Relaxed structures from a DFT study of (allyl)(cyclopentadienyl)palladium adsorbed on α-cristobalite SiO2(101) with 4.9 single silanols per nm²

They can include metastable forms and reference structures, such as a clean host or a free molecule. Learned potentials proposed many of the starting structures, and made any amorphous part.

A slab (C8H26O64PdSi32), relaxed in r2SCAN+rVV10 with the first 40 atoms held:
131
Lattice="12.8567 0 0 -2.0524 12.6918 0 0 0 29" pbc="T T F"
H 7.08 2.814 5
H 3.353 5.987 5
H -0.375 9.16 5
H 8.755 12.333 5
H 1.73 0.184 5.474
H 10.859 3.357 5.474
H 7.132 6.53 5.474
H 3.405 9.703 5.474
O 5.86 1.102 6.332
O 2.133 4.275 6.332
O 11.262 7.448 6.332
O 7.535 10.621 6.332
Si 6.589 2.542 6.355
Si 2.862 5.715 6.355
Si -0.866 8.888 6.355
Si 8.264 12.061 6.355
Si 2.254 0.294 6.843
O 9.267 0.518 6.773
Si 11.383 3.467 6.843
O 5.539 3.691 6.773
Si 7.656 6.64 6.843
O 1.812 6.864 6.773
Si 3.929 9.813 6.843
O 10.941 10.037 6.773
O 0 2.816 6.898
O 9.129 5.989 6.898
O 5.402 9.162 6.898
O 1.675 12.335 6.898
Si 5.232 0.017 7.345
O 2.383 1.84 7.29
Si 1.505 3.19 7.345
O 11.512 5.013 7.29
Si 10.634 6.363 7.345
O 7.785 8.186 7.29
Si 6.907 9.536 7.345
O 4.058 11.358 7.29
O 7.806 2.577 7.414
O 4.078 5.75 7.414
O 0.351 8.923 7.414
O 9.48 12.096 7.414
Si 1.648 8.069 7.839
Si 9.104 1.717 7.854
O 10.407 2.672 7.865
Si 5.378 4.893 7.857
O 6.68 5.848 7.864
O 2.955 9.017 7.865
Si 10.781 11.237 7.851
O -0.776 12.196 7.862
O 5.274 0.665 8.82
O 1.504 3.818 8.836
O 10.655 6.996 8.828
O 6.943 10.149 8.836
O 8.901 1.139 9.35
O 1.411 7.494 9.325
O 10.61 10.641 9.34
O 5.194 4.341 9.367
O 9.193 5.324 10.231
O 1.764 11.679 10.208
Si 4.603 0.402 10.255
O 0.056 2.185 10.296
Si 0.856 3.591 10.296
Si 9.981 6.742 10.268
O 5.487 8.509 10.288
Si 6.298 9.912 10.293
O 3.579 1.602 10.591
O 8.969 7.948 10.616
O 5.281 11.129 10.603
O -0.128 4.816 10.664
Si 1.935 7.709 10.834
Si 9.388 1.334 10.884
Si 5.657 4.534 10.91
Si 11.09 10.865 10.871
O 3.384 7.024 11.004
O 10.854 0.707 11.102
O -0.289 10.258 11.125
O 7.132 3.934 11.159
O 2.107 9.268 11.219
O -1.652 12.436 11.216
O 9.505 2.9 11.26
O 5.743 6.09 11.338
Si 1.258 10.637 11.348
O 5.753 0.407 11.392
Si 12.392 1.097 11.388
O 2.04 3.586 11.404
Si 8.689 4.285 11.374
O 11.127 6.738 11.406
Si 4.896 7.467 11.375
O 7.452 9.925 11.422
Si 3.355 2.712 11.748
O 8.337 0.562 11.845
O 4.618 3.717 11.846
Si -0.367 5.963 11.787
O 0.882 6.989 11.82
Si 8.785 9.07 11.779
O 10.041 10.09 11.819
Si 5.028 12.241 11.751
O 8.929 4.97 12.836
O 5 8.228 12.808
O 1.501 11.319 12.812
O 12.541 1.69 12.888
H 2.627 5.415 13.12
H 2.419 11.304 13.123
H 3.308 1.049 13.246
H 0.578 1.827 13.222
O 3.045 1.974 13.168
H 9.811 4.878 13.217
O 8.592 8.367 13.224
O 4.675 11.5 13.159
O -0.635 5.339 13.26
H 8.746 7.419 13.281
H 5.033 10.611 13.279
H 4.763 7.701 13.601
H 0.125 5.196 13.835
H 6.551 5.935 13.776
C 2.548 5.644 14.171
H 2.226 7.855 14.2
H 6.332 4.295 14.564
C 6.277 5.373 14.661
C 2.355 6.927 14.736
H 2.717 3.623 15.128
H 6.365 8.008 15.187
C 2.578 4.687 15.252
Pd 4.419 6.174 15.328
C 6.385 5.975 15.938
C 6.068 7.355 16.002
C 2.315 6.762 16.16
C 2.376 5.377 16.461
H 6.507 5.379 16.836
H 2.177 7.56 16.874
H 5.959 7.83 16.969
H 2.356 4.942 17.448

A slab (C8H26O64PdSi32), relaxed in r2SCAN+rVV10 with the first 40 atoms held:
131
Lattice="12.8567 0 0 -2.0524 12.6918 0 0 0 29" pbc="T T F"
H 7.08 2.814 5
H 3.353 5.987 5
H -0.375 9.16 5
H 8.755 12.333 5
H 1.73 0.184 5.474
H 10.859 3.357 5.474
H 7.132 6.53 5.474
H 3.405 9.703 5.474
O 5.86 1.102 6.332
O 2.133 4.275 6.332
O 11.262 7.448 6.332
O 7.535 10.621 6.332
Si 6.589 2.542 6.355
Si 2.862 5.715 6.355
Si -0.866 8.888 6.355
Si 8.264 12.061 6.355
Si 2.254 0.294 6.843
O 9.267 0.518 6.773
Si 11.383 3.467 6.843
O 5.539 3.691 6.773
Si 7.656 6.64 6.843
O 1.812 6.864 6.773
Si 3.929 9.813 6.843
O 10.941 10.037 6.773
O 0 2.816 6.898
O 9.129 5.989 6.898
O 5.402 9.162 6.898
O 1.675 12.335 6.898
Si 5.232 0.017 7.345
O 2.383 1.84 7.29
Si 1.505 3.19 7.345
O 11.512 5.013 7.29
Si 10.634 6.363 7.345
O 7.785 8.186 7.29
Si 6.907 9.536 7.345
O 4.058 11.358 7.29
O 7.806 2.577 7.414
O 4.078 5.75 7.414
O 0.351 8.923 7.414
O 9.48 12.096 7.414
Si 10.777 11.242 7.839
Si 9.107 1.718 7.851
O 10.407 2.677 7.862
Si 5.376 4.89 7.854
O 6.679 5.845 7.864
Si 1.651 8.066 7.856
O 2.953 9.021 7.864
O -0.773 12.19 7.865
O 5.268 0.63 8.836
O 1.547 3.838 8.82
O 10.633 6.991 8.836
O 6.928 10.17 8.828
O 8.936 1.122 9.34
O 5.173 4.312 9.349
O 10.54 10.668 9.325
O 1.467 7.513 9.367
O 0.09 2.16 10.208
O 5.466 8.497 10.23
Si 4.623 0.393 10.292
Si 0.876 3.574 10.255
O 9.186 5.358 10.296
Si 9.985 6.763 10.296
Si 6.254 9.915 10.267
O 1.76 11.682 10.286
O 3.606 1.61 10.603
O -0.149 4.774 10.592
O 5.241 11.121 10.616
O 9.001 7.988 10.665
Si 11.065 10.882 10.834
Si 9.415 1.345 10.871
Si 5.661 4.507 10.883
Si 1.931 7.706 10.909
O -0.343 10.197 11.005
O 10.893 0.739 11.124
O 7.128 3.879 11.101
O 9.53 2.916 11.217
O 3.406 7.107 11.159
O -1.62 12.441 11.22
Si 12.44 1.118 11.348
O 5.778 6.073 11.259
O 2.017 9.263 11.336
O 5.777 0.407 11.422
O 2.026 3.58 11.392
Si 8.665 4.27 11.388
O 11.17 6.759 11.403
Si 4.963 7.458 11.373
O 7.4 9.911 11.405
Si 1.17 10.64 11.374
Si -0.372 5.884 11.748
O 8.367 0.57 11.819
Si 3.353 2.722 11.75
O 4.61 3.735 11.845
O 0.891 6.889 11.845
Si 8.763 9.136 11.787
O 10.011 10.161 11.82
Si 5.057 12.243 11.779
O -0.174 1.8 12.812
O 5.204 8.143 12.835
O 1.276 11.401 12.806
O 8.814 4.862 12.888
H 0.743 1.786 13.123
H -1.109 8.582 13.118
O 3.001 1.981 13.159
H -0.419 4.222 13.247
H 9.707 4.998 13.221
O -0.682 5.147 13.168
H 6.087 8.05 13.216
O 4.863 11.541 13.224
H 3.36 1.093 13.28
O 8.494 8.513 13.26
H 5.024 10.593 13.283
H 1.043 10.873 13.6
H 9.253 8.368 13.835
H 2.821 9.084 13.759
C -1.183 8.814 14.17
H -1.489 11.028 14.193
H 2.589 7.442 14.54
C 2.544 8.52 14.642
C -1.365 10.101 14.732
H -1.026 6.795 15.131
H 2.657 11.151 15.178
C -1.157 7.86 15.252
Pd 0.696 9.334 15.319
C 2.662 9.114 15.921
C 2.358 10.497 15.992
C -1.399 9.94 16.155
C -1.348 8.555 16.46
H 2.781 8.513 16.816
H -1.529 10.741 16.868
H 2.256 10.97 16.962
H 11.489 8.123 17.449

A slab (C8H26O64PdSi32), relaxed in r2SCAN+rVV10 with the first 40 atoms held:
131
Lattice="12.8567 0 0 -2.0524 12.6918 0 0 0 29" pbc="T T F"
H 7.08 2.814 5
H 3.353 5.987 5
H -0.375 9.16 5
H 8.755 12.333 5
H 1.73 0.184 5.474
H 10.859 3.357 5.474
H 7.132 6.53 5.474
H 3.405 9.703 5.474
O 5.86 1.102 6.332
O 2.133 4.275 6.332
O 11.262 7.448 6.332
O 7.535 10.621 6.332
Si 6.589 2.542 6.355
Si 2.862 5.715 6.355
Si -0.866 8.888 6.355
Si 8.264 12.061 6.355
Si 2.254 0.294 6.843
O 9.267 0.518 6.773
Si 11.383 3.467 6.843
O 5.539 3.691 6.773
Si 7.656 6.64 6.843
O 1.812 6.864 6.773
Si 3.929 9.813 6.843
O 10.941 10.037 6.773
O 0 2.816 6.898
O 9.129 5.989 6.898
O 5.402 9.162 6.898
O 1.675 12.335 6.898
Si 5.232 0.017 7.345
O 2.383 1.84 7.29
Si 1.505 3.19 7.345
O 11.512 5.013 7.29
Si 10.634 6.363 7.345
O 7.785 8.186 7.29
Si 6.907 9.536 7.345
O 4.058 11.358 7.29
O 7.806 2.577 7.414
O 4.078 5.75 7.414
O 0.351 8.923 7.414
O 9.48 12.096 7.414
Si 10.775 11.238 7.846
Si 9.107 1.719 7.852
O 10.408 2.677 7.863
Si 5.377 4.891 7.855
O 6.68 5.846 7.864
Si 1.65 8.067 7.857
O 2.954 9.019 7.864
O -0.774 12.188 7.866
O 5.269 0.632 8.834
O 1.534 3.825 8.827
O 10.662 7.003 8.824
O 6.919 10.177 8.825
O 10.529 10.663 9.334
O 8.933 1.146 9.35
O 5.185 4.322 9.357
O 1.454 7.522 9.368
O 0.102 2.13 10.233
O 9.192 5.333 10.218
O 5.477 8.5 10.235
Si 4.61 0.381 10.282
Si 0.872 3.555 10.267
Si 9.985 6.744 10.259
Si 6.254 9.924 10.269
O 1.745 11.669 10.251
O 3.594 1.6 10.594
O -0.158 4.752 10.607
O 8.97 7.948 10.604
O 5.236 11.121 10.627
Si 9.401 1.362 10.887
Si 5.653 4.521 10.896
Si 1.912 7.711 10.912
Si 11.036 10.842 10.857
O -0.355 10.19 11.017
O 10.874 0.753 11.145
O 7.131 3.923 11.137
O 3.39 7.114 11.146
O 9.519 2.93 11.259
O 5.754 6.086 11.284
O -1.674 12.398 11.268
O 5.756 0.388 11.419
Si 12.427 1.101 11.376
O 2.029 3.574 11.398
Si 8.678 4.301 11.367
O 11.143 6.741 11.39
Si 4.941 7.475 11.377
O 2.001 9.264 11.354
O 7.421 9.934 11.388
Si 1.16 10.646 11.363
Si 3.353 2.708 11.749
Si -0.392 5.879 11.746
O 8.34 0.594 11.823
O 4.611 3.721 11.842
O 0.871 6.883 11.839
Si 8.733 9.067 11.752
O 10.006 10.064 11.833
Si 5.048 12.248 11.787
O -0.181 1.786 12.837
O 8.908 5.003 12.823
O 5.146 8.177 12.834
O 1.282 11.453 12.767
H 3.341 1.051 13.245
H 0.735 1.761 13.151
O 3.012 1.956 13.154
H 9.809 4.943 13.168
O -0.733 5.155 13.168
H 6.049 8.19 13.183
O 8.387 8.343 13.168
H -0.955 8.777 13.232
O 4.911 11.565 13.245
H -0.393 4.262 13.298
H 8.74 7.457 13.31
H 4.809 10.61 13.293
H 1.106 10.947 13.59
H 3.054 8.915 14.04
H -1.171 11.196 13.994
C -1.065 8.507 14.277
H -1.144 7.446 14.484
C 2.668 9.137 15.022
C -1.246 10.798 15.002
C 11.254 9.441 15.197
H 2.858 11.349 15.193
Pd 0.459 9.549 15.336
C 2.547 10.409 15.625
H 2.161 7.104 15.805
H -1.486 11.525 15.769
C 2.198 8.17 15.973
H 10.763 9.114 16.108
C 2.044 10.215 16.962
C 1.892 8.837 17.189
H 1.858 11.004 17.675
H 1.524 8.373 18.09
